Relaxed structures: P4/mbm Hf3Si2(100) on Pnnm CaCl2(010)

5 cells of Hf3Si2(100) on 5 of CaCl2(010), with [012] along [10-2]; the film is strained by +5.0% and −3.8% in the plane and −0.4% along its normal. The learned potential PET-MAD placed the film on the substrate, for up to three pairs of terminations. DFT then relaxed up to 6 Å on each side of the interface, with the rest of the substrate held and the rest of the film rigid, and the same atoms of each slab alone.

The interface (30 Ca, 60 Cl, 60 Hf and 40 Si atoms), relaxed in r2SCAN+rVV10:
190
Lattice="-8.2848 6.2035 0 -4.1424 -12.407 0 0 0 46.08" pbc="T T F"
Cl -8.28 -8.216 6.555
Cl -4.138 -8.216 6.555
Cl -8.28 -2.012 6.555
Cl -4.138 -2.012 6.555
Cl -8.28 4.191 6.555
Ca -6.211 -9.26 7.84
Ca -10.353 -3.056 7.84
Ca -6.211 -3.056 7.84
Ca -2.068 -3.056 7.84
Ca -6.211 3.147 7.84
Cl -4.138 -10.863 8.796
Cl -8.281 -4.66 8.796
Cl -4.138 -4.66 8.796
Cl -8.281 1.544 8.796
Cl -4.138 1.544 8.796
Cl -10.354 -7.701 10.043
Cl -6.212 -7.701 10.043
Cl -10.354 -1.497 10.043
Cl -6.212 -1.497 10.043
Cl -2.07 -1.497 10.043
Ca -8.285 -6.203 11.034
Ca -4.142 -6.203 11.034
Ca -8.285 0 11.034
Ca -4.142 0 11.034
Ca 0 0 11.034
Cl -10.356 -4.78 12.107
Cl -6.214 -4.78 12.107
Cl -2.071 -4.78 12.107
Cl -6.214 1.423 12.107
Cl -2.071 1.423 12.107
Cl -8.285 -7.882 13.182
Cl -4.142 -7.882 13.182
Cl -8.285 -1.679 13.182
Cl -4.142 -1.679 13.182
Cl -8.285 4.525 13.182
Ca -6.214 -9.305 14.262
Ca -10.356 -3.102 14.262
Ca -6.214 -3.102 14.262
Ca -2.071 -3.102 14.262
Ca -6.214 3.102 14.262
Cl -4.142 -10.728 15.343
Cl -8.285 -4.525 15.343
Cl -4.142 -4.525 15.343
Cl -8.285 1.679 15.343
Cl -4.142 1.679 15.343
Cl -10.356 -7.627 16.417
Cl -6.214 -7.627 16.417
Cl -10.356 -1.423 16.417
Cl -6.214 -1.423 16.417
Cl -2.071 -1.423 16.417
Ca -8.285 -6.204 17.498
Ca -4.142 -6.204 17.498
Ca -8.285 0 17.498
Ca -4.142 0 17.498
Ca 0 0 17.498
Cl -10.356 -4.78 18.578
Cl -6.214 -4.78 18.578
Cl -2.071 -4.78 18.578
Cl -6.214 1.423 18.578
Cl -2.071 1.423 18.578
Cl -8.285 -7.882 19.653
Cl -4.142 -7.882 19.653
Cl -8.285 -1.679 19.653
Cl -4.142 -1.679 19.653
Cl -8.285 4.525 19.653
Ca -6.094 -9.344 20.684
Ca -6.198 -3.089 20.664
Ca -6.349 2.982 20.711
Ca -2.079 -3.234 20.811
Ca -10.396 -3.054 20.866
Cl -8.289 -4.576 21.519
Cl -4.246 -4.549 21.571
Cl -4.06 1.697 21.56
Cl -8.306 1.451 21.805
Cl -4.152 -10.697 22.042
Cl -5.858 -7.501 22.676
Cl -6.631 4.572 22.841
Ca -8.392 -6.739 22.954
Cl -6.557 -1.646 22.967
Cl -1.988 -1.54 22.967
Ca -4.338 -0.292 23.301
Cl -10.18 -1.974 23.807
Cl -2.566 -4.998 24.221
Cl -5.809 1.639 24.38
Cl -9.95 -5.081 24.495
Ca -0.039 -0.093 24.516
Ca -8.211 0.146 24.476
Ca -4.341 -7.223 25.019
Cl -7.818 -7.961 25.325
Cl -2.664 0.798 25.261
Hf -9.99 -2.764 26.503
Hf -4.487 2.296 26.624
Hf -9.298 -6.228 26.685
Hf -2.613 -4.818 26.669
Hf -3.428 -1.433 26.699
Si -4.298 -9.219 27.291
Si -6.019 -1.712 27.343
Si -5.127 -5.527 27.378
Si -7.664 5.66 27.405
Si -6.922 1.89 27.502
Hf -7.488 -4.01 27.844
Hf -6.704 -7.728 27.869
Hf -8.42 -0.297 27.89
Hf -1.742 0.961 27.86
Hf -9.181 3.468 27.883
Hf -3.374 -7.124 28.81
Hf -10.877 -4.649 28.853
Hf -4.267 -3.373 28.863
Hf -5.081 0.32 28.873
Hf -5.919 4.032 28.865
Si -9.308 -2.449 29.139
Si -3.517 2.55 29.136
Si -8.468 -6.136 29.192
Si -1.856 -4.864 29.215
Si -2.681 -1.15 29.205
Hf -5.148 -9.367 30.007
Hf -5.971 -5.656 30.032
Hf -6.813 -1.945 30.028
Hf -8.469 5.522 30.05
Hf -7.655 1.804 30.093
Si -10.111 -6.424 30.928
Si -3.491 -5.191 30.928
Si -10.946 -2.701 30.908
Si -4.323 -1.457 30.939
Si -5.14 2.262 30.922
Hf -7.711 -7.92 31.224
Hf -8.544 -4.195 31.246
Hf -9.366 -0.483 31.239
Hf -2.744 0.779 31.233
Hf -1.933 -2.948 31.27
Hf -4.405 -7.294 32.328
Hf -11.861 -4.812 32.328
Hf -5.233 -3.572 32.328
Hf -6.062 0.151 32.328
Hf -6.89 3.873 32.328
Si -5.972 -9.526 32.66
Si -6.8 -5.804 32.66
Si -7.629 -2.082 32.66
Si -1.001 -0.842 32.66
Si -8.457 1.64 32.66
Hf -9.299 -6.278 33.53
Hf -2.671 -5.037 33.53
Hf -10.127 -2.556 33.53
Hf -3.5 -1.315 33.53
Hf -4.328 2.407 33.53
Si -4.338 -9.236 34.401
Si -5.167 -5.514 34.401
Si -5.995 -1.792 34.401
Si -6.824 1.93 34.401
Si -7.652 5.652 34.401
Hf -6.756 -7.744 34.721
Hf -7.585 -4.022 34.721
Hf -0.957 -2.781 34.721
Hf -8.414 -0.3 34.721
Hf -1.786 0.941 34.721
Hf -3.416 -7.117 35.812
Hf -10.872 -4.635 35.812
Hf -4.244 -3.395 35.812
Hf -5.072 0.328 35.812
Hf -5.901 4.05 35.812
Si -8.486 -6.132 36.154
Si -1.858 -4.891 36.154
Si -9.315 -2.41 36.154
Si -2.687 -1.169 36.154
Si -3.515 2.553 36.154
Hf -5.155 -9.382 36.957
Hf -5.983 -5.66 36.957
Hf -6.812 -1.937 36.957
Hf -7.64 1.785 36.957
Hf -8.469 5.507 36.957
Si -10.12 -6.415 37.921
Si -3.492 -5.174 37.921
Si -10.948 -2.693 37.921
Si -4.32 -1.452 37.921
Si -5.149 2.27 37.921
Hf -7.682 -7.921 38.209
Hf -8.511 -4.198 38.209
Hf -1.883 -2.958 38.209
Hf -9.339 -0.476 38.209
Hf -2.711 0.764 38.209
Hf -3.691 -11.03 39.139
Hf -4.52 -7.308 39.139
Hf -5.348 -3.586 39.139
Hf -6.177 0.136 39.139
Hf -7.005 3.858 39.139
Si -5.875 -9.522 39.547
Si -6.704 -5.8 39.547
Si -7.532 -2.078 39.547
Si -0.904 -0.837 39.547
Si -8.361 1.644 39.547

The strained slab of P4/mbm Hf3Si2(100) alone (60 Hf and 40 Si atoms), relaxed in r2SCAN+rVV10:
100
Lattice="-8.2848 6.2035 0 -4.1424 -12.407 0 0 0 25.92" pbc="T T F"
Hf -9.293 -6.297 6.511
Hf -2.665 -5.057 6.511
Hf -10.121 -2.575 6.511
Hf -3.493 -1.335 6.511
Hf -4.322 2.389 6.511
Si -4.367 -9.221 7.268
Si -5.196 -5.499 7.267
Si -6.024 -1.777 7.268
Si -6.853 1.945 7.268
Si -7.681 5.667 7.268
Hf -6.726 -7.727 7.652
Hf -7.554 -4.004 7.652
Hf -0.927 -2.764 7.652
Hf -8.383 -0.283 7.651
Hf -1.755 0.958 7.651
Hf -3.428 -7.115 8.69
Hf -10.884 -4.633 8.69
Hf -4.256 -3.393 8.69
Hf -5.085 0.329 8.69
Hf -5.913 4.052 8.69
Si -8.499 -6.125 9.016
Si -1.871 -4.885 9.016
Si -9.327 -2.403 9.016
Si -2.699 -1.162 9.016
Si -3.528 2.56 9.016
Hf -5.176 -9.37 9.89
Hf -6.004 -5.647 9.89
Hf -6.833 -1.925 9.89
Hf -7.661 1.797 9.89
Hf -8.49 5.519 9.89
Si -10.135 -6.418 10.772
Si -3.507 -5.177 10.772
Si -10.963 -2.696 10.772
Si -4.335 -1.455 10.772
Si -5.164 2.267 10.772
Hf -7.732 -7.91 11.09
Hf -8.561 -4.188 11.09
Hf -1.933 -2.947 11.09
Hf -9.389 -0.466 11.09
Hf -2.761 0.775 11.09
Hf -4.421 -7.288 12.174
Hf -11.877 -4.807 12.174
Hf -5.249 -3.566 12.174
Hf -6.078 0.156 12.174
Hf -6.906 3.878 12.174
Si -5.988 -9.521 12.505
Si -6.816 -5.799 12.505
Si -7.645 -2.077 12.505
Si -1.017 -0.836 12.505
Si -8.473 1.646 12.505
Hf -9.315 -6.272 13.375
Hf -2.687 -5.031 13.375
Hf -10.144 -2.55 13.375
Hf -3.516 -1.309 13.375
Hf -4.344 2.413 13.375
Si -4.354 -9.231 14.246
Si -5.183 -5.508 14.246
Si -6.011 -1.786 14.246
Si -6.84 1.936 14.246
Si -7.668 5.658 14.246
Hf -6.773 -7.738 14.566
Hf -7.601 -4.016 14.566
Hf -0.973 -2.775 14.566
Hf -8.43 -0.294 14.566
Hf -1.802 0.947 14.566
Hf -3.432 -7.111 15.657
Hf -10.888 -4.63 15.657
Hf -4.26 -3.389 15.657
Hf -5.089 0.333 15.657
Hf -5.917 4.055 15.657
Si -8.502 -6.126 15.999
Si -1.875 -4.885 15.999
Si -9.331 -2.404 15.999
Si -2.703 -1.163 15.999
Si -3.531 2.559 15.999
Hf -5.171 -9.376 16.802
Hf -6 -5.654 16.802
Hf -6.828 -1.932 16.802
Hf -7.657 1.79 16.802
Hf -8.485 5.512 16.802
Si -10.136 -6.409 17.767
Si -3.508 -5.169 17.767
Si -10.964 -2.687 17.767
Si -4.337 -1.447 17.767
Si -5.165 2.276 17.767
Hf -7.698 -7.915 18.055
Hf -8.527 -4.193 18.055
Hf -1.899 -2.952 18.055
Hf -9.355 -0.471 18.055
Hf -2.728 0.77 18.055
Hf -3.708 -11.025 18.984
Hf -4.536 -7.303 18.984
Hf -5.365 -3.58 18.984
Hf -6.193 0.142 18.984
Hf -7.021 3.864 18.984
Si -5.892 -9.516 19.392
Si -6.72 -5.794 19.392
Si -7.549 -2.072 19.392
Si -0.921 -0.832 19.392
Si -8.377 1.65 19.392

The interface (30 Ca, 60 Cl, 60 Hf and 40 Si atoms), relaxed in r2SCAN+rVV10:
190
Lattice="-8.2848 6.2035 0 -4.1424 -12.407 0 0 0 46.08" pbc="T T F"
Cl -8.28 -8.216 6.762
Cl -4.138 -8.216 6.762
Cl -8.28 -2.012 6.762
Cl -4.138 -2.012 6.762
Cl -8.28 4.191 6.762
Ca -6.211 -9.26 8.048
Ca -10.353 -3.056 8.048
Ca -6.211 -3.056 8.048
Ca -2.068 -3.056 8.048
Ca -6.211 3.147 8.048
Cl -4.138 -10.863 9.004
Cl -8.281 -4.66 9.004
Cl -4.138 -4.66 9.004
Cl -8.281 1.544 9.004
Cl -4.138 1.544 9.004
Cl -10.354 -7.701 10.251
Cl -6.212 -7.701 10.251
Cl -10.354 -1.497 10.251
Cl -6.212 -1.497 10.251
Cl -2.07 -1.497 10.251
Ca -8.285 -6.203 11.242
Ca -4.142 -6.203 11.242
Ca -8.285 0 11.242
Ca -4.142 0 11.242
Ca 0 0 11.242
Cl -10.356 -4.78 12.315
Cl -6.214 -4.78 12.315
Cl -2.071 -4.78 12.315
Cl -6.214 1.423 12.315
Cl -2.071 1.423 12.315
Cl -8.285 -7.882 13.39
Cl -4.142 -7.882 13.39
Cl -8.285 -1.679 13.39
Cl -4.142 -1.679 13.39
Cl -8.285 4.525 13.39
Ca -6.214 -9.305 14.47
Ca -10.356 -3.102 14.47
Ca -6.214 -3.102 14.47
Ca -2.071 -3.102 14.47
Ca -6.214 3.102 14.47
Cl -4.142 -10.728 15.551
Cl -8.285 -4.525 15.551
Cl -4.142 -4.525 15.551
Cl -8.285 1.679 15.551
Cl -4.142 1.679 15.551
Cl -10.356 -7.627 16.625
Cl -6.214 -7.627 16.625
Cl -10.356 -1.423 16.625
Cl -6.214 -1.423 16.625
Cl -2.071 -1.423 16.625
Ca -8.285 -6.204 17.706
Ca -4.142 -6.204 17.706
Ca -8.285 0 17.706
Ca -4.142 0 17.706
Ca 0 0 17.706
Cl -10.356 -4.78 18.786
Cl -6.214 -4.78 18.786
Cl -2.071 -4.78 18.786
Cl -6.214 1.423 18.786
Cl -2.071 1.423 18.786
Cl -8.285 -7.882 19.861
Cl -4.142 -7.882 19.861
Cl -8.285 -1.679 19.861
Cl -4.142 -1.679 19.861
Cl -8.285 4.525 19.861
Ca -6.282 -3.175 20.839
Ca -6.182 -9.224 20.91
Ca -1.96 -3.211 20.938
Ca -6.22 3.075 21.014
Ca -10.33 -3.068 21.12
Cl -4.147 -4.735 21.534
Cl -4.036 1.579 21.688
Cl -8.221 -4.745 21.874
Cl -4.223 -10.779 21.955
Cl -8.227 1.744 22.186
Cl -6.795 -1.489 22.819
Cl -1.728 -1.428 23.014
Cl -10.386 -1.148 23.134
Cl -6.216 -7.578 23.18
Ca -4.277 -0.662 23.171
Cl -10.197 -7.837 23.934
Ca -4.233 -5.893 23.949
Ca -4.092 -12.247 24.308
Cl -4.429 -3.135 24.327
Ca -8.136 -6.015 24.404
Cl -10.275 -4.272 24.389
Cl -5.625 1.144 24.461
Ca -8.041 -0.186 24.895
Cl -1.989 -4.891 25.417
Cl -2.582 0.895 25.75
Hf -9.842 -8.046 26.8
Hf -4.061 -3.133 26.847
Hf -10.52 -4.329 26.887
Hf -4.898 0.678 26.885
Hf -2.968 -6.865 26.984
Si -5.428 -5.514 26.96
Si -4.503 -9.058 27.101
Si -6.296 -1.619 27.063
Si -7.136 2.15 27.183
Si -7.91 5.863 27.18
Hf -7.141 -9.412 27.822
Hf -2.177 -0.802 27.844
Hf -7.926 -5.927 27.88
Hf -8.752 -2.112 27.953
Hf -9.641 1.767 27.952
Si -10.411 -6.276 28.846
Si -3.824 -5.038 28.797
Si -4.649 -1.291 28.8
Si -5.47 2.445 28.837
Si -2.952 -8.773 28.874
Hf -6.199 -3.549 29.142
Hf -4.537 -10.979 29.189
Hf -5.328 -7.288 29.169
Hf -7.053 0.192 29.168
Hf -7.859 3.92 29.202
Hf -8.675 -7.886 30.213
Hf -9.479 -4.168 30.213
Hf -2.895 -2.902 30.181
Hf -10.335 -0.421 30.197
Hf -3.709 0.818 30.172
Si -6.314 -9.365 30.529
Si -7.116 -5.664 30.535
Si -1.342 -0.687 30.534
Si -7.95 -1.924 30.55
Si -8.787 1.806 30.554
Hf -3.803 -8.912 31.437
Hf -11.26 -6.402 31.429
Hf -4.628 -5.173 31.413
Hf -5.451 -1.454 31.421
Hf -6.282 2.271 31.437
Si -8.763 -5.943 32.287
Si -2.135 -4.702 32.287
Si -9.591 -2.221 32.287
Si -2.963 -0.98 32.287
Si -3.792 2.742 32.287
Hf -5.537 -11.156 32.618
Hf -6.365 -7.434 32.618
Hf -7.194 -3.711 32.618
Hf -8.022 0.011 32.618
Hf -8.851 3.733 32.618
Hf -9.68 -8.053 33.695
Hf -3.052 -6.813 33.695
Hf -10.508 -4.331 33.695
Hf -3.881 -3.091 33.695
Hf -4.709 0.631 33.695
Si -4.619 -9.045 34.026
Si -5.448 -5.323 34.026
Si -6.276 -1.601 34.026
Si -7.105 2.121 34.026
Si -7.933 5.843 34.026
Hf -7.116 -9.516 34.871
Hf -7.945 -5.793 34.871
Hf -8.773 -2.071 34.871
Hf -2.145 -0.831 34.871
Hf -9.601 1.651 34.871
Si -2.982 -8.748 35.761
Si -10.439 -6.267 35.761
Si -3.811 -5.026 35.761
Si -4.639 -1.304 35.761
Si -5.468 2.418 35.761
Hf -4.529 -10.969 36.106
Hf -5.357 -7.247 36.106
Hf -6.186 -3.525 36.106
Hf -7.014 0.198 36.106
Hf -7.843 3.92 36.106
Hf -8.661 -7.876 37.121
Hf -9.489 -4.154 37.121
Hf -2.861 -2.913 37.121
Hf -10.318 -0.432 37.121
Hf -3.69 0.809 37.121
Si -6.263 -9.362 37.45
Si -7.091 -5.64 37.45
Si -7.92 -1.917 37.45
Si -1.292 -0.677 37.45
Si -8.748 1.805 37.45
Hf -3.781 -8.861 38.416
Hf -11.237 -6.379 38.416
Hf -4.609 -5.139 38.416
Hf -5.438 -1.416 38.416
Hf -6.266 2.306 38.416
Si -8.678 -5.972 39.193
Si -2.051 -4.731 39.193
Si -9.507 -2.25 39.193
Si -2.879 -1.009 39.193
Si -3.708 2.713 39.193
Hf -5.567 -11.154 39.364
Hf -6.395 -7.432 39.364
Hf -7.224 -3.71 39.364
Hf -8.052 0.012 39.364
Hf -8.881 3.734 39.364

The strained slab of P4/mbm Hf3Si2(100) alone (60 Hf and 40 Si atoms), relaxed in r2SCAN+rVV10:
100
Lattice="-8.2848 6.2035 0 -4.1424 -12.407 0 0 0 25.6" pbc="T T F"
Hf -9.718 -8.091 6.56
Hf -3.09 -6.85 6.56
Hf -10.546 -4.369 6.56
Hf -3.918 -3.128 6.56
Hf -4.747 0.594 6.56
Si -4.512 -9.096 6.739
Si -5.34 -5.374 6.739
Si -6.169 -1.652 6.739
Si -6.997 2.071 6.739
Si -7.826 5.793 6.739
Hf -7.085 -9.53 7.531
Hf -7.913 -5.808 7.531
Hf -8.742 -2.086 7.531
Hf -2.114 -0.845 7.531
Hf -9.57 1.636 7.531
Si -2.936 -8.781 8.494
Si -10.393 -6.299 8.494
Si -3.765 -5.059 8.494
Si -4.593 -1.337 8.494
Si -5.422 2.385 8.494
Hf -4.523 -11.018 8.8
Hf -5.351 -7.296 8.8
Hf -6.18 -3.574 8.8
Hf -7.008 0.148 8.8
Hf -7.837 3.87 8.8
Hf -8.653 -7.907 9.85
Hf -9.481 -4.185 9.85
Hf -2.853 -2.944 9.85
Hf -10.31 -0.463 9.85
Hf -3.682 0.778 9.85
Si -6.281 -9.403 10.18
Si -7.11 -5.681 10.18
Si -7.938 -1.959 10.18
Si -1.31 -0.719 10.18
Si -8.767 1.763 10.18
Hf -3.786 -8.932 11.075
Hf -11.242 -6.451 11.075
Hf -4.615 -5.21 11.075
Hf -5.443 -1.488 11.075
Hf -6.272 2.234 11.075
Si -8.748 -5.977 11.931
Si -2.12 -4.737 11.931
Si -9.576 -2.255 11.931
Si -2.948 -1.015 11.931
Si -3.777 2.708 11.931
Hf -5.522 -11.19 12.261
Hf -6.35 -7.468 12.261
Hf -7.179 -3.746 12.261
Hf -8.007 -0.024 12.261
Hf -8.836 3.698 12.261
Hf -9.665 -8.088 13.338
Hf -3.037 -6.847 13.338
Hf -10.493 -4.366 13.338
Hf -3.866 -3.125 13.338
Hf -4.694 0.597 13.338
Si -4.604 -9.08 13.67
Si -5.433 -5.358 13.67
Si -6.261 -1.636 13.67
Si -7.09 2.087 13.67
Si -7.918 5.809 13.67
Hf -7.101 -9.55 14.514
Hf -7.93 -5.828 14.514
Hf -8.758 -2.106 14.514
Hf -2.13 -0.865 14.514
Hf -9.586 1.616 14.514
Si -2.967 -8.783 15.404
Si -10.424 -6.301 15.404
Si -3.796 -5.06 15.404
Si -4.624 -1.338 15.404
Si -5.453 2.384 15.404
Hf -4.514 -11.003 15.75
Hf -5.342 -7.281 15.75
Hf -6.171 -3.559 15.75
Hf -6.999 0.163 15.75
Hf -7.828 3.885 15.75
Hf -8.646 -7.91 16.765
Hf -9.474 -4.188 16.765
Hf -2.846 -2.948 16.765
Hf -10.303 -0.466 16.765
Hf -3.675 0.774 16.765
Si -6.248 -9.396 17.094
Si -7.076 -5.674 17.094
Si -7.905 -1.952 17.094
Si -1.277 -0.711 17.094
Si -8.733 1.77 17.094
Hf -3.766 -8.895 18.059
Hf -11.222 -6.414 18.059
Hf -4.594 -5.173 18.059
Hf -5.423 -1.451 18.059
Hf -6.252 2.271 18.059
Si -8.664 -6.006 18.836
Si -2.036 -4.766 18.836
Si -9.492 -2.284 18.836
Si -2.864 -1.043 18.836
Si -3.693 2.679 18.836
Hf -5.552 -11.188 19.007
Hf -6.38 -7.466 19.007
Hf -7.209 -3.744 19.007
Hf -8.037 -0.022 19.007
Hf -8.866 3.7 19.007

The interface (30 Ca, 60 Cl, 60 Hf and 40 Si atoms), relaxed in r2SCAN+rVV10:
190
Lattice="-8.2848 6.2035 0 -4.1424 -12.407 0 0 0 48" pbc="T T F"
Cl -8.28 -8.216 7.44
Cl -4.138 -8.216 7.44
Cl -8.28 -2.012 7.44
Cl -4.138 -2.012 7.44
Cl -8.28 4.191 7.44
Ca -6.211 -9.26 8.726
Ca -10.353 -3.056 8.726
Ca -6.211 -3.056 8.726
Ca -2.068 -3.056 8.726
Ca -6.211 3.147 8.726
Cl -4.138 -10.863 9.682
Cl -8.281 -4.66 9.682
Cl -4.138 -4.66 9.682
Cl -8.281 1.544 9.682
Cl -4.138 1.544 9.682
Cl -10.354 -7.701 10.929
Cl -6.212 -7.701 10.929
Cl -10.354 -1.497 10.929
Cl -6.212 -1.497 10.929
Cl -2.07 -1.497 10.929
Ca -8.285 -6.203 11.92
Ca -4.142 -6.203 11.92
Ca -8.285 0 11.92
Ca -4.142 0 11.92
Ca 0 0 11.92
Cl -10.356 -4.78 12.993
Cl -6.214 -4.78 12.993
Cl -2.071 -4.78 12.993
Cl -6.214 1.423 12.993
Cl -2.071 1.423 12.993
Cl -8.285 -7.882 14.067
Cl -4.142 -7.882 14.067
Cl -8.285 -1.679 14.067
Cl -4.142 -1.679 14.067
Cl -8.285 4.525 14.067
Ca -6.214 -9.305 15.148
Ca -10.356 -3.102 15.148
Ca -6.214 -3.102 15.148
Ca -2.071 -3.102 15.148
Ca -6.214 3.102 15.148
Cl -4.142 -10.728 16.228
Cl -8.285 -4.525 16.228
Cl -4.142 -4.525 16.228
Cl -8.285 1.679 16.228
Cl -4.142 1.679 16.228
Cl -10.356 -7.627 17.303
Cl -6.214 -7.627 17.303
Cl -10.356 -1.423 17.303
Cl -6.214 -1.423 17.303
Cl -2.071 -1.423 17.303
Ca -8.285 -6.204 18.383
Ca -4.142 -6.204 18.383
Ca -8.285 0 18.383
Ca -4.142 0 18.383
Ca 0 0 18.383
Cl -10.356 -4.78 19.464
Cl -6.214 -4.78 19.464
Cl -2.071 -4.78 19.464
Cl -6.214 1.423 19.464
Cl -2.071 1.423 19.464
Cl -8.285 -7.882 20.539
Cl -4.142 -7.882 20.539
Cl -8.285 -1.679 20.539
Cl -4.142 -1.679 20.539
Cl -8.285 4.525 20.539
Ca -6.227 -9.237 21.618
Ca -10.332 -3.047 21.569
Ca -2.08 -3.018 21.589
Ca -6.201 2.977 21.585
Ca -6.23 -3.255 21.799
Cl -3.95 -4.819 22.174
Cl -4.063 1.619 22.586
Cl -8.491 -4.682 22.662
Cl -4.161 -10.62 22.763
Cl -8.363 1.934 22.857
Cl -6.493 -1.011 23.344
Cl -10.251 -1.255 23.598
Cl -6.581 -7.546 23.832
Cl -1.978 -1.303 23.945
Ca -4.305 -6.311 24.388
Cl -5.756 -3.949 24.605
Ca -4.348 -0.168 24.677
Ca -12.269 -5.963 24.953
Ca -8.316 0.147 25.07
Ca -7.96 -5.364 25.307
Cl -6.145 1.723 25.307
Cl -9.937 -7.336 25.475
Cl -10.318 -3.899 25.721
Cl -2.517 -5.331 26.135
Cl -3.326 1.577 26.507
Si -5.255 -8.411 27.636
Si -6.984 -1.028 27.624
Si -6.185 -4.789 27.737
Si -7.918 2.717 27.745
Si -0.36 0.218 27.752
Hf -5.575 1.224 27.897
Hf -10.609 -7.493 28.024
Hf -11.387 -3.759 28.042
Hf -3.922 -6.214 28.127
Hf -4.812 -2.544 28.116
Hf -6.332 -10.557 28.929
Hf -7.945 -3.145 29.029
Hf -8.788 0.579 29.029
Hf -7.106 -6.885 29.053
Hf -1.337 -1.897 29.069
Si -9.574 -5.382 29.345
Si -3.778 -0.421 29.348
Si -4.619 3.345 29.336
Si -2.934 -4.083 29.403
Si -10.395 -1.65 29.365
Hf -4.596 -8.322 30.284
Hf -12.05 -5.834 30.297
Hf -5.427 -4.583 30.293
Hf -6.255 -0.869 30.252
Hf -7.071 2.82 30.275
Si -7.102 -8.801 31.086
Si -7.934 -5.075 31.096
Si -1.292 -3.828 31.125
Si -8.75 -1.351 31.095
Si -2.131 -0.094 31.091
Hf -9.482 -7.303 31.423
Hf -2.852 -6.054 31.427
Hf -10.311 -3.576 31.418
Hf -3.687 -2.314 31.449
Hf -4.507 1.386 31.399
Hf -5.353 -10.399 32.526
Hf -6.184 -6.681 32.518
Hf -7.012 -2.954 32.524
Hf -7.829 0.759 32.516
Hf -8.665 4.492 32.522
Si -3.774 -8.169 32.853
Si -11.23 -5.688 32.853
Si -4.602 -4.447 32.853
Si -5.431 -0.725 32.853
Si -6.259 2.997 32.853
Hf -7.903 -8.937 33.723
Hf -8.732 -5.214 33.723
Hf -2.104 -3.974 33.723
Hf -9.56 -1.492 33.723
Hf -2.932 -0.252 33.723
Si -5.407 -8.459 34.594
Si -6.236 -4.737 34.594
Si -7.064 -1.015 34.594
Si -0.436 0.225 34.594
Si -7.893 2.707 34.594
Hf -10.463 -7.47 34.923
Hf -3.836 -6.229 34.923
Hf -11.292 -3.748 34.923
Hf -4.664 -2.507 34.923
Hf -5.493 1.215 34.923
Hf -6.322 -10.573 35.986
Hf -7.151 -6.851 35.986
Hf -7.979 -3.129 35.986
Hf -1.351 -1.888 35.986
Hf -8.807 0.594 35.986
Si -9.552 -5.361 36.317
Si -2.924 -4.121 36.317
Si -10.38 -1.639 36.317
Si -3.752 -0.399 36.317
Si -4.581 3.324 36.317
Hf -4.59 -8.31 37.196
Hf -12.046 -5.829 37.196
Hf -5.419 -4.588 37.196
Hf -6.247 -0.866 37.196
Hf -7.075 2.856 37.196
Si -7.083 -8.785 38.048
Si -7.912 -5.063 38.048
Si -1.284 -3.823 38.048
Si -8.74 -1.341 38.048
Si -2.112 -0.101 38.048
Hf -9.469 -7.296 38.404
Hf -2.841 -6.056 38.404
Hf -10.297 -3.574 38.404
Hf -3.67 -2.333 38.404
Hf -4.498 1.389 38.404
Hf -5.348 -10.392 39.384
Hf -6.176 -6.669 39.384
Hf -7.004 -2.947 39.384
Hf -7.833 0.775 39.384
Hf -8.661 4.497 39.384
Si -3.826 -8.167 39.829
Si -11.282 -5.685 39.829
Si -4.654 -4.445 39.829
Si -5.483 -0.722 39.829
Si -6.311 3 39.829
Hf -7.922 -8.963 40.568
Hf -8.751 -5.241 40.568
Hf -2.123 -4 40.568
Hf -9.579 -1.519 40.568
Hf -2.951 -0.278 40.568
